Relaxed structures from a DFT study of a 5-layer stack of MoS2 in AbA BcB CbC BcB CbC stacking; sites lettered from the bottom, anions in capitals

They can include metastable forms, forms that only their symmetry keeps from distorting, and reference structures, such as a clean host or a free molecule. Many lattices were held, and may come from another functional.

A free-standing sheet (5 Mo and 10 S atoms), relaxed in r2SCAN+rVV10:
15
Lattice="2.7463 -1.5856 0 2.7463 1.5856 0 0 0 43" pbc="T T F"
S 0 0 7.5
Mo 1.831 0 9.058
S 0 0 10.617
S 1.831 0 13.712
Mo 3.662 0 15.27
S 1.831 0 16.829
S 3.662 0 19.937
Mo 1.831 0 21.495
S 3.662 0 23.054
S 1.831 0 26.162
Mo 3.662 0 27.721
S 1.831 0 29.28
S 3.662 0 32.396
Mo 1.831 0 33.955
S 3.662 0 35.513

A free-standing sheet (5 Mo and 10 S atoms), relaxed in rev-vdW-DF2:
15
Lattice="2.7394 -1.5816 0 2.7394 1.5816 0 0 0 43" pbc="T T F"
S 0 0 7.577
Mo 1.826 0 9.147
S 0 0 10.72
S 1.826 0 13.737
Mo 3.653 0 15.308
S 1.826 0 16.881
S 3.653 0 19.922
Mo 1.826 0 21.494
S 3.653 0 23.067
S 1.826 0 26.108
Mo 3.653 0 27.681
S 1.826 0 29.254
S 3.653 0 32.296
Mo 1.826 0 33.869
S 3.653 0 35.439

A free-standing sheet (5 Mo and 10 S atoms), relaxed in optB86b-vdW:
15
Lattice="2.7376 -1.5805 0 2.7376 1.5805 0 0 0 43" pbc="T T F"
S 0 0 7.531
Mo 1.825 0 9.102
S 0 0 10.675
S 1.825 0 13.722
Mo 3.65 0 15.293
S 1.825 0 16.867
S 3.65 0 19.924
Mo 1.825 0 21.497
S 3.65 0 23.071
S 1.825 0 26.128
Mo 3.65 0 27.701
S 1.825 0 29.274
S 3.65 0 32.332
Mo 1.825 0 33.906
S 3.65 0 35.477

A free-standing sheet (5 Mo and 10 S atoms), relaxed in LDA:
15
Lattice="2.7023 -1.5602 0 2.7023 1.5602 0 0 0 43" pbc="T T F"
S 0 0 7.88
Mo 1.802 0 9.437
S 0 0 10.995
S 1.802 0 13.889
Mo 3.603 0 15.447
S 1.802 0 17.006
S 3.603 0 19.934
Mo 1.802 0 21.493
S 3.603 0 23.052
S 1.802 0 25.981
Mo 3.603 0 27.54
S 1.802 0 29.099
S 3.603 0 32.024
Mo 1.802 0 33.583
S 3.603 0 35.14
